Relaxed crystal structures

ErYSeO6 (P312), relaxed in r2SCAN+rVV10:
{"group": "P312", "cell": {"a": 5.277, "c": 4.712}, "sites": [["Er", "1a", 0, 0, 0], ["Y", "1d", "1/3", "2/3", 0.5], ["Se", "1e", "2/3", "1/3", 0], ["O", "6l", 0.3884, 0.0489, 0.7799]]}

ErYSeO6 (P212121), relaxed in r2SCAN+rVV10:
{"group": "P2_12_12_1", "cell": {"a": 8.341, "b": 5.143, "c": 10.116}, "sites": [["Er", "4a", 0.855, 0.2284, 0.3442], ["Y", "4a", 0.9655, 0.256, 0.9139], ["Se", "4a", 0.2441, 0.2745, 0.3619], ["O", "4a", 0.253, 0.5121, 0.498], ["O", "4a", 0.0746, 0.4467, 0.3017], ["O", "4a", 0.3732, 0.5029, 0.2704], ["O", "4a", 0.2663, 0.0802, 0.2154], ["O", "4a", 0.3989, 0.1081, 0.444], ["O", "4a", 0.1021, 0.0541, 0.4328]]}

ErYSeO6 (I41/a), relaxed in r2SCAN+rVV10:
{"group": "I4_1/a", "origin": 1, "cell": {"a": 5.481, "c": 29.384}, "sites": [["Er", "8e", 0, 0, 0.1622], ["Y", "8e", 0, 0, 0.6628], ["Se", "4a", 0, 0, 0], ["Se", "4b", 0, 0, 0.5], ["O", "16f", 0.2476, 0.2593, 0.1251], ["O", "16f", 0.1614, 0.1638, 0.0366], ["O", "16f", 0.1662, -0.1587, 0.5367]]}

Er2O2(SeO4) (I41/acd), relaxed in r2SCAN+rVV10:
{"group": "I4_1/acd", "origin": 2, "cell": {"a": 5.444, "c": 29.277}, "sites": [["Er", "16d", 0, 0.25, 0.0374], ["Se", "8a", 0, 0.25, 0.375], ["O", "16e", 0.2408, 0, 0.25], ["O", "32g", 0.162, 0.0852, 0.8381]]}

ErYSeO6 (Cc), relaxed in r2SCAN+rVV10:
{"group": "Cc", "cell": {"a": 13.31, "b": 4.258, "c": 8.033, "beta": 108.26}, "sites": [["Er", "4a", 0.175, 0.4898, 0.085], ["Y", "4a", 0.8237, 0.4879, 0.4113], ["Se", "4a", 0.0011, 0.0388, 0.2493], ["O", "4a", 0.2407, 0.9724, 0.1193], ["O", "4a", 0.7557, 0.9697, 0.3759], ["O", "4a", 1.002, 0.2742, 0.0864], ["O", "4a", 0.002, 0.2747, 0.413], ["O", "4a", 0.1055, 0.8136, 0.3033], ["O", "4a", 0.8935, 0.8256, 0.194]]}

ErYSeO6 (C2/c), relaxed in r2SCAN+rVV10:
{"group": "C2/c", "cell": {"a": 16.375, "b": 11.087, "c": 5.269, "beta": 110.88}, "sites": [["Er", "4e", 0, 0.1404, 0.25], ["Er", "4e", 0, 0.6063, 0.25], ["Y", "8f", 0.1644, 0.3832, 0.3758], ["Se", "8f", 0.1607, 0.1271, 0.9381], ["O", "8f", 0.1135, 0.2119, 0.6659], ["O", "8f", 0.2374, 0.0496, 0.8726], ["O", "8f", 0.0844, 0.0391, -0.0196], ["O", "8f", 0.2185, 0.198, 0.2234], ["O", "8f", 0.0597, 0.2764, 0.1029], ["O", "8f", 0.0931, 0.5233, 0.0849]]}

ErYSeO6 (P-1), relaxed in r2SCAN+rVV10:
{"group": "P-1", "cell": {"a": 5.538, "b": 5.479, "c": 7.752, "alpha": 103.3, "beta": 94.27, "gamma": 91.01}, "sites": [["Er", "2i", 0.236, -0.0506, 0.3573], ["Y", "2i", 0.7312, 0.4607, 0.3517], ["Se", "2i", 0.2605, 0.1856, -0.0541], ["O", "2i", 0.0013, 0.2459, 0.4896], ["O", "2i", 0.5076, 0.2464, 0.4954], ["O", "2i", 0.3048, 0.2581, 0.1642], ["O", "2i", 0.1962, 0.8842, -0.1189], ["O", "2i", 0.4964, 0.2686, 0.8512], ["O", "2i", 1.0401, 0.3254, 0.854]]}

ErYSeO6 (Cc), relaxed in r2SCAN+rVV10:
{"group": "Cc", "cell": {"a": 15.216, "b": 3.918, "c": 7.719, "beta": 95.33}, "sites": [["Er", "4a", 0.178, 0.5074, 0.125], ["Y", "4a", 0.8235, 0.5086, 0.398], ["Se", "4a", 0.0015, 0.2131, 0.2643], ["O", "4a", 0.2473, 0.0055, 0.1341], ["O", "4a", 0.7518, 0.0058, 0.3888], ["O", "4a", 0.0715, 0.4649, 0.3801], ["O", "4a", 0.9309, 0.4635, 0.1487], ["O", "4a", 0.0699, 0.012, 0.1468], ["O", "4a", 0.9335, 0.0096, 0.3815]]}

ErYSeO6 (P21/m), relaxed in r2SCAN+rVV10:
{"group": "P2_1/m", "cell": {"a": 5.471, "b": 5.579, "c": 7.735, "beta": 103.19}, "sites": [["Er", "2e", 0.0532, 0.25, 0.1418], ["Y", "2e", 0.467, 0.25, 0.8546], ["Se", "2e", 0.8183, 0.25, 0.5545], ["O", "2e", 0.1244, 0.25, 0.6147], ["O", "2e", 0.742, 0.25, 0.3369], ["O", "4f", 0.2449, 0.0032, 0.9886], ["O", "4f", 0.2933, 0.522, 0.3499]]}

ErYSeO6 (P21/c), relaxed in r2SCAN+rVV10:
{"group": "P2_1/c", "cell": {"a": 5.538, "b": 15.041, "c": 5.482, "beta": 91.11}, "sites": [["Er", "4e", 0.2006, 0.1791, 0.8313], ["Y", "4e", 0.6968, 0.1756, 0.3455], ["Se", "4e", 0.2667, 0.9731, 0.2035], ["O", "4e", 0.9508, 0.2444, 0.0869], ["O", "4e", 0.448, 0.248, 0.085], ["O", "4e", 0.2856, 0.0822, 0.205], ["O", "4e", 0.2107, 0.9409, 0.9231], ["O", "4e", 0.5133, 0.926, 0.3179], ["O", "4e", 0.0566, 0.9267, 0.3724]]}

ErYSeO6 (P21/c), relaxed in r2SCAN+rVV10:
{"group": "P2_1/c", "cell": {"a": 7.783, "b": 11.145, "c": 5.622, "beta": 102.83}, "sites": [["Y", "4e", 0.3876, 0.1362, 0.9293], ["Er", "4e", 0.3405, 0.8865, 0.487], ["Se", "4e", 0.075, 0.0936, 0.2902], ["O", "4e", 0.4726, 0.0067, 0.2419], ["O", "4e", 0.5461, 0.2537, 0.2255], ["O", "4e", 0.1773, 0.1905, 0.1493], ["O", "4e", 0.0898, -0.0466, 0.2], ["O", "4e", 0.2022, 0.0785, 0.5676], ["O", "4e", 0.8786, 0.1478, 0.2841]]}

ErYSeO6 (I41cd), relaxed in r2SCAN+rVV10:
{"group": "I4_1cd", "cell": {"a": 5.48, "c": 29.395}, "sites": [["Er", "8a", 0, 0, 0.1624], ["Y", "8a", 0, 0, 0.8374], ["Se", "8a", 0, 0, -0.0006], ["O", "16b", 0.2493, 0.2593, 0.1255], ["O", "16b", 0.1637, 0.1612, 0.0361], ["O", "16b", 0.1614, -0.164, 0.9628]]}

ErYSeO6 (P-1), relaxed in r2SCAN+rVV10:
{"group": "P-1", "cell": {"a": 7.804, "b": 7.823, "c": 8.12, "alpha": 90.1, "beta": 92.09, "gamma": 104.69}, "sites": [["Er", "2i", 0.142, 0.4224, 0.1375], ["Er", "2i", 0.1448, 0.4123, 0.6199], ["Y", "2i", 0.1313, 0.9029, 0.6377], ["Y", "2i", 0.1322, 0.8995, 0.121], ["Se", "2i", 0.4378, 0.2027, 0.3931], ["Se", "2i", 0.4392, 0.2637, 0.8957], ["O", "2i", 0.003, 0.3865, 0.3728], ["O", "2i", 0.0084, 0.873, 0.3761], ["O", "2i", 0.0157, 0.1367, 0.1263], ["O", "2i", 0.0292, 0.3852, 0.8764], ["O", "2i", 0.3176, 0.057, 0.8873], ["O", "2i", 0.3195, 0.3508, 0.3874], ["O", "2i", 0.342, 0.7152, 0.1014], ["O", "2i", 0.3449, 0.7077, 0.6037], ["O", "2i", 0.3859, 0.0894, 0.5606], ["O", "2i", 0.3889, 0.0644, 0.2382], ["O", "2i", 0.392, 0.3535, 0.0632], ["O", "2i", 0.3954, 0.3762, 0.7385]]}
